Relaxed surfaces of WAlB (Cmcm)

Miller indices refer to the conventional cell with roughly a = 3.2 Å, b = 13.9 Å, c = 3.1 Å. A slab's termination, or an adsorbate's site, needn't be the most stable one. Unless it was free, the lattice is the bulk crystal's, which may come from another functional.

A (010) slab with H added as an adsorbate (16 Al, 16 B, 1 H and 16 W atoms), relaxed in r2SCAN with the first 32 atoms held:
49
Lattice="0 6.4061 0 -6.2098 -3.2031 0 0 0 27.2618" pbc="T T F"
Al -5.434 0 6.104
Al -2.329 0 6.104
Al -5.434 3.203 6.104
Al -2.329 3.203 6.104
W -3.881 -1.602 7.679
W -3.881 1.602 7.679
W -0.776 1.602 7.679
W -0.776 4.805 7.679
B -5.434 0 8.406
B -2.329 0 8.406
B -5.434 3.203 8.406
B -2.329 3.203 8.406
B -3.881 0 9.378
B -0.776 0 9.378
B -3.881 3.203 9.378
B -0.776 3.203 9.378
W -5.434 -1.602 10.153
W -5.434 1.602 10.153
W -2.329 1.602 10.153
W -2.329 4.805 10.153
Al -3.881 0 11.681
Al -0.776 0 11.681
Al -3.881 3.203 11.681
Al -0.776 3.203 11.681
Al -5.434 -1.602 13.081
Al -5.434 1.602 13.081
Al -2.329 1.602 13.081
Al -2.329 4.805 13.081
W -3.881 0 14.609
W -0.776 0 14.609
W -3.881 3.203 14.609
W -0.776 3.203 14.609
B -5.433 -1.602 15.392
B -5.432 1.602 15.386
B -2.33 1.602 15.386
B -2.329 4.805 15.392
B -3.881 1.602 16.348
B -0.787 1.602 16.347
B -0.765 4.805 16.347
B -3.881 -1.601 16.364
W -5.419 -0.006 17.099
W -2.343 -0.006 17.099
W -5.419 3.209 17.099
W -2.343 3.21 17.099
Al -3.881 1.601 18.627
Al -0.781 1.602 18.626
Al -0.771 4.805 18.626
Al -3.881 -1.601 18.85
H -3.882 -1.608 20.444

A (010) slab with CO added as an adsorbate (16 Al, 16 B, 1 C, 1 O and 16 W atoms), relaxed in r2SCAN with the first 32 atoms held:
50
Lattice="0 6.4061 0 -6.2098 -3.2031 0 0 0 27.2618" pbc="T T F"
Al -5.434 0 6.104
Al -2.329 0 6.104
Al -5.434 3.203 6.104
Al -2.329 3.203 6.104
W -3.881 -1.602 7.679
W -3.881 1.602 7.679
W -0.776 1.602 7.679
W -0.776 4.805 7.679
B -5.434 0 8.406
B -2.329 0 8.406
B -5.434 3.203 8.406
B -2.329 3.203 8.406
B -3.881 0 9.378
B -0.776 0 9.378
B -3.881 3.203 9.378
B -0.776 3.203 9.378
W -5.434 -1.602 10.153
W -5.434 1.602 10.153
W -2.329 1.602 10.153
W -2.329 4.805 10.153
Al -3.881 0 11.681
Al -0.776 0 11.681
Al -3.881 3.203 11.681
Al -0.776 3.203 11.681
Al -5.434 -1.602 13.081
Al -5.434 1.602 13.081
Al -2.329 1.602 13.081
Al -2.329 4.805 13.081
W -3.881 0 14.609
W -0.776 0 14.609
W -3.881 3.203 14.609
W -0.776 3.203 14.609
B -5.434 -1.599 15.379
B -5.434 1.587 15.364
B -2.327 1.608 15.418
B -2.33 4.811 15.418
B -3.874 -1.598 16.368
B -3.866 1.595 16.379
B -0.783 1.605 16.368
B -0.791 4.798 16.38
W -5.433 3.15 17.01
W -5.433 -0.016 17.078
W -2.316 0.022 17.136
W -2.341 3.226 17.136
Al -4.026 -1.679 18.745
Al -0.631 1.524 18.746
Al -3.9 1.64 18.769
Al -0.757 4.843 18.77
C -5.433 2.757 19.311
O -5.433 -2.276 19.924

A (010) slab (16 Al, 16 B and 16 W atoms), relaxed in HSE06+D4 with the first 32 atoms held:
48
Lattice="0 6.4061 0 -6.2098 -3.2031 0 0 0 27.2618" pbc="T T F"
Al -5.434 0 6.104
Al -2.329 0 6.104
Al -5.434 3.203 6.104
Al -2.329 3.203 6.104
W -3.881 -1.602 7.679
W -3.881 1.602 7.679
W -0.776 1.602 7.679
W -0.776 4.805 7.679
B -5.434 0 8.406
B -2.329 0 8.406
B -5.434 3.203 8.406
B -2.329 3.203 8.406
B -3.881 0 9.378
B -0.776 0 9.378
B -3.881 3.203 9.378
B -0.776 3.203 9.378
W -5.434 -1.602 10.153
W -5.434 1.602 10.153
W -2.329 1.602 10.153
W -2.329 4.805 10.153
Al -3.881 0 11.681
Al -0.776 0 11.681
Al -3.881 3.203 11.681
Al -0.776 3.203 11.681
Al -5.434 -1.602 13.081
Al -5.434 1.602 13.081
Al -2.329 1.602 13.081
Al -2.329 4.805 13.081
W -3.881 0 14.609
W -0.776 0 14.609
W -3.881 3.203 14.609
W -0.776 3.203 14.609
B -5.434 -1.602 15.363
B -5.434 1.602 15.363
B -2.329 1.602 15.363
B -2.329 4.805 15.363
B -3.881 -1.602 16.324
B -3.881 1.602 16.324
B -0.776 1.602 16.324
B -0.776 4.805 16.324
W -5.434 0 17.053
W -2.329 0 17.053
W -5.434 3.203 17.053
W -2.329 3.203 17.053
Al -3.881 -1.602 18.596
Al -3.881 1.602 18.596
Al -0.776 1.602 18.596
Al -0.776 4.805 18.596

A (010) slab with H added as an adsorbate (16 Al, 16 B, 1 H and 16 W atoms), relaxed in HSE06+D4 with the first 32 atoms held:
49
Lattice="0 6.4061 0 -6.2098 -3.2031 0 0 0 27.2618" pbc="T T F"
Al -5.434 0 6.104
Al -2.329 0 6.104
Al -5.434 3.203 6.104
Al -2.329 3.203 6.104
W -3.881 -1.602 7.679
W -3.881 1.602 7.679
W -0.776 1.602 7.679
W -0.776 4.805 7.679
B -5.434 0 8.406
B -2.329 0 8.406
B -5.434 3.203 8.406
B -2.329 3.203 8.406
B -3.881 0 9.378
B -0.776 0 9.378
B -3.881 3.203 9.378
B -0.776 3.203 9.378
W -5.434 -1.602 10.153
W -5.434 1.602 10.153
W -2.329 1.602 10.153
W -2.329 4.805 10.153
Al -3.881 0 11.681
Al -0.776 0 11.681
Al -3.881 3.203 11.681
Al -0.776 3.203 11.681
Al -5.434 -1.602 13.081
Al -5.434 1.602 13.081
Al -2.329 1.602 13.081
Al -2.329 4.805 13.081
W -3.881 0 14.609
W -0.776 0 14.609
W -3.881 3.203 14.609
W -0.776 3.203 14.609
B -5.432 -1.602 15.371
B -5.432 1.602 15.364
B -2.33 1.601 15.364
B -2.331 4.805 15.371
B -3.881 -1.601 16.343
B -3.881 1.602 16.331
B -0.787 1.602 16.323
B -0.766 4.805 16.323
W -5.424 -0.004 17.06
W -2.339 -0.003 17.06
W -5.424 3.207 17.06
W -2.339 3.207 17.06
Al -3.881 1.602 18.588
Al -0.771 1.602 18.581
Al -0.781 4.805 18.581
Al -3.881 -1.602 18.798
H -3.882 -1.6 20.39

A (010) slab with CO added as an adsorbate (16 Al, 16 B, 1 C, 1 O and 16 W atoms), relaxed in HSE06+D4 with the first 32 atoms held:
50
Lattice="0 6.4061 0 -6.2098 -3.2031 0 0 0 27.2618" pbc="T T F"
Al -5.434 0 6.104
Al -2.329 0 6.104
Al -5.434 3.203 6.104
Al -2.329 3.203 6.104
W -3.881 -1.602 7.679
W -3.881 1.602 7.679
W -0.776 1.602 7.679
W -0.776 4.805 7.679
B -5.434 0 8.406
B -2.329 0 8.406
B -5.434 3.203 8.406
B -2.329 3.203 8.406
B -3.881 0 9.378
B -0.776 0 9.378
B -3.881 3.203 9.378
B -0.776 3.203 9.378
W -5.434 -1.602 10.153
W -5.434 1.602 10.153
W -2.329 1.602 10.153
W -2.329 4.805 10.153
Al -3.881 0 11.681
Al -0.776 0 11.681
Al -3.881 3.203 11.681
Al -0.776 3.203 11.681
Al -5.434 -1.602 13.081
Al -5.434 1.602 13.081
Al -2.329 1.602 13.081
Al -2.329 4.805 13.081
W -3.881 0 14.609
W -0.776 0 14.609
W -3.881 3.203 14.609
W -0.776 3.203 14.609
B -5.434 1.583 15.343
B -5.434 -1.596 15.361
B -2.327 1.61 15.401
B -2.33 4.813 15.401
B -3.874 -1.599 16.355
B -3.865 1.595 16.365
B -0.783 1.604 16.355
B -0.792 4.798 16.365
W -5.433 3.148 16.973
W -5.433 -0.021 17.051
W -2.315 0.024 17.1
W -2.342 3.227 17.1
Al -4.024 -1.696 18.701
Al -0.634 1.507 18.702
Al -3.894 1.643 18.723
Al -0.763 4.846 18.723
C -5.433 2.757 19.247
O -5.433 -2.3 19.867
